Relaxed point defects in Y3Pd6Al2 (Im-3m)

Each is one defect in a periodic cell, named by the atoms that it adds and removes. Nearby atoms may have rearranged, and its site needn't be the most stable one. Unless it was free, the lattice is the bulk crystal's, which may come from another functional.

One interstitial H atom (Al8HPd24Y12), relaxed in r2SCAN with the lattice free:
45
Lattice="-9.4151 0 0 0 -9.4151 0 0 0 9.4151" pbc="T T T"
Pd -4.705 -7.786 1.622
Pd -7.783 -4.709 1.622
Pd -1.628 -4.709 1.622
Pd -4.705 -1.631 1.622
Y -4.705 -4.709 1.926
Al -7.064 -7.067 2.341
Al -2.347 -7.067 2.341
Al -7.064 -2.35 2.341
Al -2.347 -2.35 2.341
Y -9.413 -0.001 2.756
Pd -9.413 -6.349 3.059
Pd -9.413 -3.069 3.059
Pd -6.345 -0.001 3.059
Pd -3.065 -0.001 3.059
Pd -7.783 -7.786 4.699
Pd -1.628 -7.786 4.699
Y -4.705 -7.482 4.699
Y -7.479 -4.709 4.699
Y -1.932 -4.709 4.699
Y -4.705 -1.935 4.699
Pd -7.783 -1.631 4.699
Pd -1.628 -1.631 4.699
Pd -9.413 -6.349 6.339
Pd -9.413 -3.069 6.339
Pd -6.345 -0.001 6.339
Pd -3.065 -0.001 6.339
Y -9.413 -0.001 6.643
Al -7.064 -7.067 7.058
Al -2.347 -7.067 7.058
Al -7.064 -2.35 7.058
Al -2.347 -2.35 7.058
Y -4.705 -4.709 7.473
Pd -4.705 -7.786 7.777
Pd -7.783 -4.709 7.777
Pd -1.628 -4.709 7.777
Pd -4.705 -1.631 7.777
Y -9.413 -6.652 9.407
Pd -6.345 -6.349 9.407
Pd -3.065 -6.349 9.407
Pd -6.345 -3.069 9.407
Pd -3.065 -3.069 9.407
Y -9.413 -2.765 9.407
H -9.413 -0.001 9.407
Y -6.649 -0.001 9.407
Y -2.762 -0.001 9.407
